Relaxed point defects in Zn2SSe (P-4m2)

Each is one defect in a periodic cell, named by the atoms that it adds and removes. Nearby atoms may have rearranged, and its site needn't be the most stable one. Unless it was free, the lattice is the bulk crystal's, which may come from another functional.

One S vacancy (S11Se12Zn24, charge +2), relaxed in r2SCAN+rVV10:
47
Lattice="-3.8921 -7.7843 -5.5026 3.8921 -7.7843 5.5026 -7.7843 3.8921 5.5026" pbc="T T T"
Se -5.894 -5.859 -2.756
Zn -1.99 -11.65 -1.268
Zn -5.794 -7.783 -1.267
Zn -1.972 -7.788 -1.266
Zn -5.802 -3.893 -1.289
Zn -1.94 -3.924 -1.275
S -3.88 -7.775 0.018
S -3.871 -3.921 -0.008
S -7.716 -3.89 0.053
Zn -3.899 -9.707 1.311
Zn -0.019 -9.689 1.292
Zn -7.742 -5.887 1.285
Zn 0 -5.874 1.289
Zn -3.885 -5.838 1.327
Zn -3.922 -2.002 1.283
Zn -7.754 -1.905 1.297
Zn 0.007 -2.471 1.644
Zn -0.004 -13.096 1.653
Se -9.679 -5.821 2.749
Se -1.928 -5.836 2.747
Se -5.832 -1.958 2.747
Se -1.983 -1.913 2.743
Se -5.867 -9.699 2.76
Se -1.952 -9.731 2.76
Se -5.834 -5.835 2.75
Se -9.692 -1.972 2.752
Zn -5.301 -11.677 3.873
Zn 1.407 -7.788 3.857
Zn -2.024 -7.775 4.192
Zn -5.813 -7.749 4.213
Zn -5.852 -3.899 4.184
Zn -1.969 -3.89 4.188
Zn -5.767 -0.031 4.188
S -3.916 -7.763 5.526
S -0.08 -7.801 5.529
S -7.793 -7.729 5.466
S -7.788 -3.893 5.488
S -3.902 -3.89 5.475
S -0.034 -3.864 5.503
S -7.745 -0.051 5.456
S -3.865 -0.022 5.497
Zn -3.899 -5.791 6.775
Zn -0.037 -5.817 6.752
Zn -3.886 -1.983 6.764
Se -5.827 -5.884 8.248
Se -1.969 -5.864 8.248
Se -5.814 -1.905 8.253

One S vacancy (S11Se12Zn24, charge -2), relaxed in r2SCAN+rVV10:
47
Lattice="-3.8921 -7.7843 -5.5026 3.8921 -7.7843 5.5026 -7.7843 3.8921 5.5026" pbc="T T T"
Se -2.15 -9.697 -2.94
Se -5.654 -5.912 -2.937
Se -1.971 -5.836 -2.768
Zn -1.981 -11.656 -1.447
Zn -1.945 -7.822 -1.394
Zn -5.752 -4.001 -1.403
Zn -5.864 -7.745 -1.348
Zn -1.873 -3.914 -1.305
S -7.783 -7.778 0.027
S -3.882 -7.757 -0.03
S -0.024 -7.805 -0.022
S -7.663 -3.899 -0.039
S -3.857 -3.87 -0.005
S 0.032 -3.916 0.056
Zn 0.382 -14.01 0.746
Zn -0.401 -1.599 0.826
Zn 0.007 -9.786 1.258
Zn -3.878 -9.717 1.256
Zn -7.856 -5.797 1.319
Zn -3.872 -5.819 1.291
Zn -7.786 -1.995 1.326
Zn -3.908 -1.923 1.345
Zn 0.085 -5.882 1.365
Se -5.79 -9.696 2.713
Se -1.939 -9.746 2.738
Se 1.919 -9.746 2.744
Se -5.847 -5.789 2.733
Se -1.933 -5.861 2.76
Se -1.966 -1.966 2.794
Se -5.85 -1.903 2.799
Se 1.977 -6.017 2.91
Zn -5.863 -7.753 4.173
Zn -1.981 -7.809 4.226
Zn -5.833 -3.868 4.224
Zn -1.95 -3.903 4.226
Zn -5.846 0.089 4.22
Zn -6.038 -11.331 4.628
Zn 2.155 -8.144 4.702
S -7.836 -7.79 5.414
S -3.925 -7.788 5.536
S -3.892 -3.901 5.539
S 0.008 -3.902 5.496
S -0.1 -7.746 5.578
Zn -3.859 -5.848 6.898
Zn -0.022 -5.802 6.938
Zn -3.925 -1.936 6.883
Se -1.978 -5.629 8.441

One S vacancy (S11Se12Zn24, charge -3, atomic moments summing to 0.5 μB), relaxed in r2SCAN+rVV10:
47
Lattice="-3.8921 -7.7843 -5.5026 3.8921 -7.7843 5.5026 -7.7843 3.8921 5.5026" pbc="T T T"
Se -2.097 -9.706 -2.913
Se -5.708 -5.884 -2.887
Se -2.051 -5.847 -2.837
Zn -1.963 -11.633 -1.417
Zn -5.847 -7.767 -1.37
Zn -1.939 -7.797 -1.4
Zn -5.769 -3.979 -1.375
Zn -1.874 -3.919 -1.371
S -7.774 -7.785 0
S -3.875 -7.77 -0.023
S -0.022 -7.803 -0.019
S -7.656 -3.898 -0.018
S -3.839 -3.88 -0.018
Zn 0.134 -14.036 0.608
Zn -0.164 -1.571 0.723
Zn 0.046 -9.754 1.314
Zn -3.91 -9.722 1.293
Zn -7.823 -5.807 1.311
Zn -3.866 -5.823 1.285
Zn -7.815 -1.996 1.332
Zn -3.872 -1.932 1.333
Zn 0.087 -5.871 1.351
Se -1.945 -9.729 2.747
Se -5.828 -5.827 2.744
Se -1.896 -1.963 2.734
Se -5.809 -9.784 2.768
Se 1.93 -9.644 2.829
Se -1.934 -5.855 2.762
Se -5.837 -1.933 2.773
Se 1.977 -5.959 2.866
Zn -5.879 -7.816 4.178
Zn -1.997 -7.802 4.246
Zn -5.837 -3.884 4.218
Zn -1.957 -3.867 4.205
Zn -5.854 0.059 4.196
Zn -6.136 -11.538 4.769
Zn 2.283 -7.883 4.872
S -7.83 -7.72 5.428
S -3.947 -7.787 5.543
S -3.897 -3.907 5.531
S -0.004 -3.893 5.497
S -7.765 -0.073 5.51
S -0.117 -7.762 5.576
Zn -3.905 -5.852 6.915
Zn -0.036 -5.826 6.906
Zn -3.901 -1.93 6.875
Se -1.97 -5.673 8.401

One Se vacancy (S12Se11Zn24, charge +2), relaxed in r2SCAN+rVV10:
47
Lattice="-3.8921 -7.7843 -5.5026 3.8921 -7.7843 5.5026 -7.7843 3.8921 5.5026" pbc="T T T"
Se -5.774 -5.853 -2.745
Zn -1.978 -11.64 -1.354
Zn -5.814 -3.877 -1.358
Zn -5.859 -7.813 -1.312
Zn -1.945 -8.155 -0.982
Zn -1.95 -3.519 -0.977
S -3.879 -11.664 -0.004
S -3.922 -7.763 0.014
S -7.781 -3.924 -0.048
S -3.929 -3.901 0.037
Zn -0.372 -13.62 0.953
Zn -7.422 -1.955 0.992
Zn -0.008 -9.752 1.348
Zn -3.911 -9.742 1.319
Zn -7.745 -5.859 1.285
Zn -0.004 -5.835 1.341
Zn -0.034 -1.921 1.345
Zn -3.88 -5.845 1.356
Zn -3.952 -1.928 1.362
Se -5.858 -9.729 2.724
Se -9.717 -5.769 2.709
Se -5.845 -5.834 2.745
Se -1.955 -9.705 2.753
Se -1.936 -5.83 2.76
Se -1.977 -1.954 2.757
Se -5.922 -1.95 2.808
Zn -5.834 -11.66 4.137
Zn -5.83 -7.796 4.142
Zn 1.912 -7.806 4.143
Zn -1.917 -7.757 4.198
Zn -5.824 -3.939 4.207
Zn -1.94 -3.895 4.215
Zn -5.832 0.053 4.189
S -3.907 -7.762 5.481
S 0.014 -7.801 5.513
S -7.774 -7.742 5.453
S -7.755 -3.895 5.541
S -3.891 -3.9 5.499
S -7.752 0.006 5.534
S -3.904 -0.004 5.491
Zn -3.827 -5.823 6.807
Zn 0.038 -5.831 6.79
Zn -3.911 -1.953 6.785
Se -5.806 -5.906 8.221
Se -1.901 -5.828 8.232
Se -5.835 -1.935 8.256
S -3.887 -3.931 10.955

One Se vacancy (S12Se11Zn24, charge -2), relaxed in r2SCAN+rVV10:
47
Lattice="-3.8921 -7.7843 -5.5026 3.8921 -7.7843 5.5026 -7.7843 3.8921 5.5026" pbc="T T T"
Se -5.524 -5.858 -2.868
Se -1.975 -9.418 -2.659
Zn -1.916 -11.503 -1.344
Zn -5.833 -7.718 -1.316
Zn -1.927 -7.043 -1.276
Zn -1.917 -4.599 -1.257
Zn -5.802 -3.962 -1.346
S -7.769 -3.929 -0.086
S -3.869 -11.673 -0.013
S -3.917 -7.78 0.022
S -3.916 -3.884 0.027
S 0.025 -7.789 0.086
S 0.042 -3.857 0.073
Zn 0.726 -13.64 1.285
Zn 0.092 -9.764 1.33
Zn -3.872 -9.719 1.303
Zn -7.888 -5.793 1.302
Zn -3.937 -5.83 1.306
Zn 0.07 -5.821 1.331
Zn -8.515 -1.97 1.275
Zn -4.072 -1.962 1.342
Zn -0.002 -1.904 1.35
Se -5.835 -9.744 2.741
Se -1.916 -9.735 2.748
Se -5.893 -5.795 2.735
Se -1.939 -5.828 2.747
Se -6.156 -1.937 2.664
Se 1.994 -10.038 2.837
Se 1.969 -5.829 2.836
Se -2.044 -1.925 2.762
Zn -5.832 -11.759 4.152
Zn 1.981 -7.956 4.155
Zn -1.957 -7.786 4.201
Zn -5.856 -7.743 4.174
Zn -1.955 -3.883 4.213
Zn -5.91 -3.824 4.188
Zn -5.889 -0.027 4.163
S -7.783 -7.754 5.468
S -3.909 -7.77 5.455
S 0.026 -7.815 5.479
S -3.926 -3.883 5.505
S -3.928 0.018 5.488
Zn -3.916 -5.873 6.806
Zn 0.2 -5.861 6.797
Zn -3.911 -1.927 6.816
Se -1.858 -5.872 8.158
S -3.878 -3.94 10.949

One Se vacancy (S12Se11Zn24, charge +1, atomic moments summing to 0.4 μB), relaxed in r2SCAN+rVV10:
47
Lattice="-3.8921 -7.7843 -5.5026 3.8921 -7.7843 5.5026 -7.7843 3.8921 5.5026" pbc="T T T"
Se -5.779 -5.84 -2.744
Zn -1.951 -11.632 -1.33
Zn -5.848 -7.796 -1.302
Zn -1.944 -7.749 -1.261
Zn -5.84 -3.876 -1.313
Zn -1.953 -3.925 -1.244
S -3.876 -11.671 -0.005
S -3.888 -7.754 -0.015
S -0.009 -7.767 0.002
S -7.802 -3.891 -0.001
S -3.903 -3.911 -0.002
Zn -0.112 -13.621 1.166
Zn -7.7 -1.944 1.211
Zn -3.879 -9.725 1.289
Zn -0.001 -9.721 1.322
Zn -7.782 -5.846 1.303
Zn -3.895 -5.837 1.327
Zn 0.003 -5.837 1.33
Zn -3.905 -1.951 1.317
Zn -0.022 -1.947 1.312
Se -5.828 -9.726 2.73
Se -5.849 -5.823 2.749
Se -9.733 -5.748 2.74
Se -1.947 -9.716 2.754
Se -1.946 -5.842 2.758
Se 1.953 -5.837 2.772
Se -5.887 -1.953 2.765
Se -1.959 -1.949 2.759
Zn -5.83 -11.673 4.155
Zn -5.834 -7.78 4.164
Zn -1.941 -7.777 4.208
Zn 1.934 -7.83 4.18
Zn -5.842 -3.904 4.21
Zn -1.938 -3.9 4.209
Zn -5.842 0.015 4.196
S -7.762 -7.762 5.492
S -3.918 -7.784 5.506
S 0.009 -7.794 5.509
S -3.892 -3.895 5.501
S -7.784 -0.013 5.501
S -3.904 0 5.5
S -7.763 3.877 5.486
Zn -3.866 -5.833 6.808
Zn 0.035 -5.833 6.797
Zn -3.898 -1.949 6.804
Se -1.918 -5.841 8.238
Se -5.819 -5.932 8.253

One Zn vacancy (S12Se12Zn23, charge -2), relaxed in r2SCAN+rVV10:
47
Lattice="-3.8921 -7.7843 -5.5026 3.8921 -7.7843 5.5026 -7.7843 3.8921 5.5026" pbc="T T T"
S -3.89 -7.768 -5.462
Se -2.12 -5.838 -2.856
Se -1.963 -9.733 -2.755
Se -5.678 -5.835 -2.844
Zn -5.845 -7.68 -1.363
Zn -1.932 -7.69 -1.38
Zn -5.873 -3.985 -1.358
Zn -1.939 -3.984 -1.383
Zn -1.861 -11.651 -1.257
S 0.008 -11.69 0.038
S -3.885 -7.794 -0.008
S -0.013 -7.774 -0.005
S -7.789 -3.882 0.001
S -3.897 -3.892 -0.019
S -0.007 -3.905 -0.011
Zn -0.006 -1.903 1.244
Zn 0.007 -9.774 1.251
Zn -3.892 -9.734 1.309
Zn -7.806 -5.821 1.305
Zn -3.883 -5.839 1.275
Zn 0.018 -5.838 1.301
Zn -3.878 -1.954 1.292
Zn -7.896 -1.953 1.383
Se 1.94 -9.732 2.748
Se -5.83 -5.84 2.737
Se -5.845 -1.95 2.735
Se -5.839 -9.741 2.762
Se -1.939 -9.726 2.755
Se -1.942 -5.85 2.753
Se 1.941 -5.836 2.774
Se -1.946 -1.944 2.767
Zn -5.912 -7.781 4.245
Zn -1.949 -7.802 4.222
Zn 2.033 -7.813 4.246
Zn -5.857 -3.894 4.191
Zn -1.936 -3.895 4.21
Zn -5.841 0.001 4.197
Zn -5.91 -11.701 4.253
S -3.905 -7.791 5.508
S 0.015 -7.78 5.5
S -3.9 -3.886 5.502
S 0.009 -3.904 5.505
S -3.89 -0.001 5.501
Zn -3.902 -5.85 6.817
Zn -3.899 -1.936 6.829
Zn 0.1 -5.845 6.885
Se -1.934 -5.838 8.241

One Zn vacancy (S12Se12Zn23, charge -1, atomic moments summing to 0.7 μB), relaxed in r2SCAN+rVV10:
47
Lattice="-3.8921 -7.7843 -5.5026 3.8921 -7.7843 5.5026 -7.7843 3.8921 5.5026" pbc="T T T"
Se -5.667 -5.843 -2.871
Se -2.116 -5.827 -2.875
Se -1.959 -9.726 -2.75
Zn -5.843 -7.678 -1.355
Zn -1.924 -7.677 -1.37
Zn -5.867 -3.994 -1.362
Zn -1.948 -3.982 -1.361
Zn -1.882 -11.659 -1.253
S 0.005 -11.67 0.021
S -7.778 -7.783 -0.004
S -3.878 -7.785 -0.019
S -0.009 -7.773 -0.003
S -7.776 -3.89 -0.007
S -3.899 -3.897 -0.019
S 0.004 -0.024 0.019
Zn 0.001 -9.76 1.265
Zn -3.886 -9.728 1.299
Zn -7.804 -5.826 1.306
Zn -3.888 -5.842 1.283
Zn 0.001 -5.84 1.312
Zn -3.887 -1.956 1.295
Zn -0.012 -1.931 1.272
Zn -7.881 -1.958 1.37
Se -5.835 -5.836 2.742
Se -5.847 -1.948 2.738
Se -5.83 -9.736 2.755
Se -1.941 -9.733 2.753
Se 1.941 -9.737 2.754
Se -1.949 -5.852 2.76
Se 1.937 -5.835 2.766
Se -1.953 -1.94 2.764
Zn -5.889 -11.687 4.246
Zn -5.898 -7.783 4.241
Zn -1.951 -7.806 4.226
Zn -5.85 -3.891 4.198
Zn -1.941 -3.893 4.213
Zn -5.836 0.001 4.203
Zn 2.006 -7.799 4.253
S -3.902 -7.792 5.51
S 0.007 -7.782 5.506
S -3.897 -3.889 5.507
S 0.003 -3.899 5.502
S -7.793 -0.018 5.488
Zn -3.898 -5.85 6.818
Zn -3.894 -1.937 6.825
Zn 0.095 -5.836 6.878
Se -1.93 -5.836 8.246

One interstitial S atom (S13Se12Zn24, charge -2), relaxed in r2SCAN+rVV10:
49
Lattice="-3.8921 -7.7843 -5.5026 3.8921 -7.7843 5.5026 -7.7843 3.8921 5.5026" pbc="T T T"
Se -5.744 -5.871 -2.833
Se -1.93 -5.78 -2.401
Zn -2.018 -11.624 -1.389
Zn -5.825 -7.754 -1.307
Zn -5.713 -3.961 -1.342
Zn -1.908 -7.794 -1.21
Zn -1.895 -3.81 -1.138
S -0.217 -11.486 -0.032
S -3.889 -7.774 0.001
S -7.505 -4.119 0.013
S -0.213 -0.209 -0.025
S 0.037 -7.788 0.055
S -3.864 -3.845 0.081
Zn 0.114 -13.618 1.232
Zn -3.896 -9.769 1.213
Zn -0.097 -9.709 1.349
Zn -7.72 -5.94 1.316
Zn -3.908 -5.836 1.314
Zn 0.056 -5.829 1.291
Zn -7.841 -1.953 1.298
Zn -0.055 -1.965 1.363
Zn -3.933 -1.905 1.356
Se -5.903 -9.772 2.407
Se 1.914 -9.791 2.711
Se -9.724 -5.771 2.71
Se -1.911 -5.82 2.686
Se -2.027 -9.711 2.805
Se -5.819 -5.937 2.803
Se -1.991 -1.959 2.816
Se -5.888 -1.945 2.759
Zn 1.872 -7.867 4.149
Zn -5.898 -3.943 4.145
Zn -5.867 0.051 4.146
Zn -5.805 -11.613 4.248
Zn -5.812 -7.896 4.246
Zn -1.906 -7.714 4.194
Zn -2.015 -3.931 4.209
S -3.977 -3.9 5.433
S -0.042 -3.939 5.431
S -3.93 0.001 5.411
S -5.782 -9.759 5.504
S -0.001 -7.779 5.512
S -3.68 -7.551 5.554
S -7.701 0.022 5.567
Zn -3.966 -1.943 6.639
Zn 0.034 -5.828 6.801
Zn -3.85 -5.723 6.86
Se -5.811 -1.959 8.247
Se -1.894 -5.753 8.282

One interstitial S atom (S13Se12Zn24, charge -1, atomic moments summing to 0.7 μB), relaxed in r2SCAN+rVV10:
49
Lattice="-3.8921 -7.7843 -5.5026 3.8921 -7.7843 5.5026 -7.7843 3.8921 5.5026" pbc="T T T"
Se -5.778 -5.879 -2.814
Se -1.97 -5.828 -2.586
Zn -2.07 -11.62 -1.367
Zn -5.832 -7.782 -1.309
Zn -1.937 -7.825 -1.287
Zn -5.707 -3.961 -1.344
Zn -1.906 -3.839 -1.27
S -0.235 -11.485 -0.034
S -3.885 -7.787 -0.002
S -0.004 -7.775 0.004
S -7.509 -4.111 0.026
S -3.831 -3.872 0.03
S -0.2 -0.213 -0.046
Zn -0.018 -13.641 1.152
Zn -7.748 -1.947 1.241
Zn -3.858 -9.749 1.28
Zn -0.11 -9.682 1.332
Zn -7.708 -5.951 1.334
Zn -3.883 -5.836 1.304
Zn 0.031 -5.831 1.27
Zn -0.072 -2.008 1.318
Zn -3.91 -1.935 1.326
Se -5.847 -9.726 2.59
Se -9.743 -5.811 2.678
Se -1.91 -5.8 2.698
Se -1.995 -9.7 2.832
Se -5.795 -5.886 2.804
Se 1.928 -5.844 2.762
Se -1.981 -1.965 2.793
Se -5.859 -1.949 2.753
Zn 1.857 -7.866 4.144
Zn -1.885 -7.688 4.192
Zn -5.871 -3.911 4.18
Zn -2.014 -3.911 4.218
Zn -5.836 0.025 4.163
Zn -5.772 -11.707 4.327
Zn -5.818 -7.756 4.336
S -5.795 -9.736 5.505
S 0.005 -7.781 5.523
S -3.947 -3.857 5.491
S -0.069 -3.908 5.488
S -7.739 -0.012 5.493
S -3.904 -0.035 5.464
S -3.676 -7.549 5.556
Zn 0.018 -5.831 6.811
Zn -3.943 -1.941 6.78
Zn -3.84 -5.714 6.867
Se -5.876 -5.879 8.18
Se -1.898 -5.774 8.298

One interstitial Se atom (S12Se13Zn24, charge -2), loosely relaxed in r2SCAN+rVV10:
49
Lattice="-3.8921 -7.7843 -5.5026 3.8921 -7.7843 5.5026 -7.7843 3.8921 5.5026" pbc="T T T"
Se -5.773 -5.867 -2.805
Se -1.927 -5.775 -2.36
Zn -2.04 -11.614 -1.408
Zn -5.829 -7.761 -1.289
Zn -5.692 -3.938 -1.332
Zn -1.907 -7.795 -1.2
Zn -1.882 -3.807 -1.117
S -0.258 -11.477 -0.037
S -3.891 -7.78 0.003
S -7.468 -4.141 0.022
S -0.237 -0.236 -0.045
S 0.038 -7.788 0.058
S -3.851 -3.827 0.09
Zn -3.894 -9.779 1.207
Zn 0.04 -13.625 1.268
Zn -0.107 -9.713 1.346
Zn -7.723 -5.953 1.314
Zn -3.884 -5.834 1.295
Zn 0.059 -5.826 1.284
Zn -0.058 -1.958 1.37
Zn -7.782 -1.947 1.36
Zn -3.905 -1.887 1.353
Se -5.911 -9.771 2.372
Se 1.902 -9.806 2.709
Se -9.724 -5.754 2.704
Se -1.905 -5.811 2.678
Se -2.031 -9.705 2.807
Se -5.804 -5.922 2.778
Se -1.985 -1.955 2.828
Se -5.851 -1.949 2.782
Zn 1.86 -7.869 4.13
Zn -5.789 -11.669 4.195
Zn -5.822 -7.84 4.213
Zn -1.902 -7.697 4.183
Zn -5.905 -3.956 4.153
Zn -2.016 -3.932 4.21
Zn -5.865 0.046 4.161
S -0.045 -3.952 5.431
S -3.98 -3.905 5.423
S -3.932 -0.006 5.418
Se -5.781 -9.769 5.515
S 0 -7.774 5.503
S -3.66 -7.53 5.55
S -7.688 0.029 5.576
Zn -3.978 -1.953 6.629
Zn 0.032 -5.834 6.797
Zn -3.874 -5.716 6.853
Se -5.814 -1.956 8.242
Se -1.907 -5.786 8.263

One interstitial Se atom (S12Se13Zn24, charge -1, atomic moments summing to 0.7 μB), loosely relaxed in r2SCAN+rVV10:
49
Lattice="-3.8921 -7.7843 -5.5026 3.8921 -7.7843 5.5026 -7.7843 3.8921 5.5026" pbc="T T T"
Se -5.805 -5.874 -2.791
Se -1.962 -5.827 -2.549
Zn -2.097 -11.609 -1.392
Zn -5.83 -7.783 -1.296
Zn -1.932 -7.83 -1.276
Zn -5.686 -3.946 -1.334
Zn -1.889 -3.833 -1.258
S -0.235 -0.237 -0.054
S -0.281 -11.464 -0.046
S -3.884 -7.794 0.002
S 0.003 -7.774 0.008
S -7.481 -4.134 0.025
S -3.815 -3.862 0.036
Zn -0.103 -13.637 1.167
Zn -3.859 -9.759 1.279
Zn -0.119 -9.68 1.328
Zn -7.709 -5.962 1.332
Zn -3.868 -5.838 1.289
Zn 0.029 -5.832 1.268
Zn -0.075 -2.01 1.324
Zn -7.671 -1.938 1.267
Zn -3.887 -1.926 1.324
Se -5.851 -9.73 2.571
Se -9.742 -5.797 2.667
Se -1.91 -5.801 2.693
Se -1.998 -9.699 2.833
Se -5.786 -5.869 2.786
Se 1.926 -5.841 2.752
Se -5.823 -1.952 2.772
Se -1.975 -1.963 2.806
Zn 1.845 -7.865 4.122
Zn -1.879 -7.683 4.186
Zn -5.871 -3.916 4.189
Zn -2.016 -3.917 4.215
Zn -5.835 0.021 4.178
Zn -5.777 -11.767 4.31
Zn -5.826 -7.697 4.315
Se -5.801 -9.735 5.53
S 0.007 -7.784 5.516
S -3.657 -7.521 5.549
S -3.947 -3.858 5.485
S -0.075 -3.918 5.486
S -7.729 -0.011 5.503
S -3.905 -0.04 5.466
Zn 0.018 -5.838 6.799
Zn -3.944 -1.946 6.775
Zn -3.854 -5.703 6.865
Se -5.884 -5.889 8.174
Se -1.902 -5.8 8.284

One interstitial Zn atom (S12Se12Zn25, charge +2), relaxed in r2SCAN+rVV10:
49
Lattice="-3.8921 -7.7843 -5.5026 3.8921 -7.7843 5.5026 -7.7843 3.8921 5.5026" pbc="T T T"
Se -5.883 -5.847 -2.735
Se -1.944 -5.8 -2.739
Zn -5.723 -3.873 -1.379
Zn -5.828 -7.798 -1.304
Zn -1.958 -11.816 -1.189
Zn -1.94 -7.781 -1.17
Zn -1.955 -3.757 -1.195
S -3.903 -7.78 0.01
S -11.651 -3.891 0.001
S -7.807 -3.886 -0.002
S -3.897 -3.908 0.028
Zn -0.1 -13.509 1.323
Zn -3.888 -9.732 1.301
Zn -0.017 -9.707 1.329
Zn -7.673 -5.962 1.295
Zn -3.871 -5.855 1.335
Zn -0.006 -5.848 1.324
Zn -0.088 -2.059 1.321
Zn -3.903 -1.948 1.318
Zn -7.683 -1.812 1.295
Zn -9.721 -3.892 1.362
Se -5.841 -9.696 2.719
Se -1.962 -9.704 2.76
Se -9.713 -5.874 2.765
Se -5.817 -5.829 2.766
Se -1.93 -5.842 2.758
Se -5.827 -1.956 2.768
Se -1.968 -1.951 2.766
Zn -5.835 -11.678 4.005
Zn 1.824 -7.785 4.121
Zn -5.84 -7.783 4.189
Zn -1.939 -7.767 4.209
Zn -5.839 -3.894 4.208
Zn -1.952 -3.909 4.2
Zn -5.831 -0.004 4.19
S 0 -7.793 5.519
S -7.776 -7.743 5.5
S -3.902 -7.749 5.469
S -7.764 -3.89 5.523
S -3.893 -3.891 5.487
S -0.014 -3.89 5.511
S -7.77 -0.034 5.488
S -3.893 -0.032 5.469
Zn -3.892 -5.819 6.772
Zn -0.024 -5.839 6.793
Zn -3.878 -1.964 6.774
Se -1.965 -5.877 8.223
Se -5.824 -5.849 8.24
Se -5.815 -1.935 8.239

S in place of one Zn atom (S13Se12Zn23, charge +2), relaxed in r2SCAN+rVV10:
48
Lattice="-3.8921 -7.7843 -5.5026 3.8921 -7.7843 5.5026 -7.7843 3.8921 5.5026" pbc="T T T"
Se -5.766 -5.821 -2.765
Se -2.043 -5.814 -2.795
Zn -1.968 -11.674 -1.319
Zn -2.001 -7.894 -1.26
Zn -5.793 -3.773 -1.259
Zn -5.807 -7.902 -1.237
Zn -1.993 -3.771 -1.239
S -3.892 -11.648 -0.011
S -3.894 -7.777 0.033
S -0.034 -7.72 -0.046
S -7.764 -3.929 -0.039
S -3.901 -3.905 0.04
Zn -7.751 -1.96 1.179
Zn -3.918 -9.741 1.335
Zn -7.755 -5.86 1.29
Zn -0.008 -5.835 1.331
Zn -0.026 -2.087 1.331
Zn -3.938 -1.928 1.325
S -0.012 -13.555 1.357
Zn 0.007 -9.566 1.352
Zn -3.886 -5.845 1.363
Se -1.952 -9.697 2.744
Se -9.718 -5.852 2.719
Se -5.913 -1.965 2.738
Se -1.978 -1.956 2.745
Se -5.861 -9.74 2.768
Se -5.855 -5.842 2.767
Se -1.939 -5.833 2.774
Se 1.952 -5.836 2.771
Zn -5.808 -11.708 4.154
Zn -5.797 -7.791 4.183
Zn -1.949 -7.768 4.21
Zn 1.966 -7.799 4.195
Zn -5.841 -3.897 4.198
Zn -1.968 -3.889 4.213
Zn -5.84 -0.016 4.178
S -7.746 3.652 5.446
S -3.895 -7.769 5.508
S 0.021 -7.806 5.481
S -7.773 -7.6 5.511
S -3.905 -3.882 5.502
S -7.798 -0.063 5.452
S -3.892 -0.001 5.472
Zn -0.012 -5.838 6.674
Zn -3.835 -5.817 6.803
Zn -3.902 -1.944 6.805
Se -1.861 -5.862 8.226
Se -5.802 -5.833 8.225

Se in place of one Zn atom (S12Se13Zn23, charge +2), relaxed in r2SCAN+rVV10:
48
Lattice="-3.8921 -7.7843 -5.5026 3.8921 -7.7843 5.5026 -7.7843 3.8921 5.5026" pbc="T T T"
Se -5.875 -5.837 -2.711
Zn -1.997 -11.651 -1.346
Zn -5.805 -3.787 -1.255
Zn -5.812 -7.89 -1.237
Zn -1.986 -7.881 -1.247
Zn -1.982 -3.802 -1.233
S -3.895 -11.657 -0.008
S -3.893 -7.777 0.031
S -0.02 -7.735 -0.028
S -7.772 -3.917 -0.022
S -3.901 -3.902 0.031
Zn -7.727 -1.946 1.201
Se -0.01 -13.606 1.281
Zn -3.912 -9.738 1.324
Zn -7.751 -5.86 1.29
Zn -0.009 -5.839 1.331
Zn -3.916 -1.936 1.322
Zn 0.004 -9.584 1.364
Zn -3.885 -5.84 1.351
Zn -0.012 -2.086 1.354
Se -1.955 -9.709 2.744
Se -9.71 -5.83 2.718
Se -5.879 -1.953 2.747
Se -5.855 -9.735 2.768
Se -5.846 -5.818 2.755
Se -1.941 -5.841 2.768
Se -1.964 -1.957 2.751
Se -9.714 -1.943 2.766
Zn -5.787 -11.7 4.15
Zn -5.784 -7.765 4.154
Zn -1.956 -7.777 4.201
Zn 1.911 -7.794 4.15
Zn -5.837 -3.889 4.203
Zn -1.964 -3.9 4.207
Zn -5.83 -0.015 4.198
S -7.771 3.675 5.439
S -3.899 -7.769 5.5
S 0.01 -7.808 5.482
S -7.781 -7.583 5.459
S -3.899 -3.881 5.501
S -7.789 -0.05 5.471
S -3.888 -0.005 5.49
Zn -0.044 -5.844 6.692
Zn -3.854 -5.818 6.789
Zn -3.894 -1.948 6.804
Se -5.806 -5.852 8.233
Se -1.899 -5.861 8.238
Se -5.828 -1.932 8.264

Zn in place of one S atom (S11Se12Zn25, charge +4), loosely relaxed in r2SCAN+rVV10:
48
Lattice="-3.8921 -7.7843 -5.5026 3.8921 -7.7843 5.5026 -7.7843 3.8921 5.5026" pbc="T T T"
Se -5.866 -5.791 -2.745
Zn -1.945 -11.653 -1.304
Zn -1.933 -7.796 -1.292
Zn -1.891 -3.933 -1.329
Zn -5.748 -7.776 -1.12
Zn -5.79 -3.672 -1.119
S -3.889 -11.58 -0.037
S -7.737 -7.815 -0.01
S -3.808 -7.776 0.033
S -3.815 -3.988 -0.043
S -7.716 -3.913 0.063
Zn 0.036 -9.691 1.236
Zn 0.082 -5.875 1.221
Zn -3.895 -9.685 1.34
Zn -7.697 -5.914 1.3
Zn -3.988 -2.187 1.307
Zn -7.754 -1.911 1.278
Zn -3.863 -5.862 1.35
Zn -2.255 0.015 1.523
Zn 0.071 -13.049 1.619
Zn 0.119 -2.521 1.584
Se -1.899 -9.745 2.724
Se -9.639 -5.823 2.735
Se -5.795 -5.836 2.749
Se -1.854 -5.809 2.703
Se -9.673 -1.988 2.731
Se -5.834 -1.954 2.737
Se -1.912 -1.965 2.738
Se -5.842 -9.691 2.768
Zn 1.421 -7.786 3.745
Zn -5.309 -11.663 3.889
Zn -2.199 -7.766 4.017
Zn -5.792 -7.744 4.21
Zn -5.845 -3.902 4.161
Zn -5.721 -0.028 4.17
Zn -1.972 -4.076 4.335
S -7.773 -7.724 5.433
S -7.712 -0.062 5.398
S -3.892 -7.761 5.526
S -0.031 -7.796 5.508
S -7.767 -3.897 5.463
S -3.91 -3.871 5.478
Zn -0.159 -5.654 6.745
Zn -3.893 -5.783 6.76
Zn -3.85 -1.975 6.783
Se -5.811 -5.907 8.218
Se -5.793 -1.885 8.229
Se -1.985 -5.852 8.261
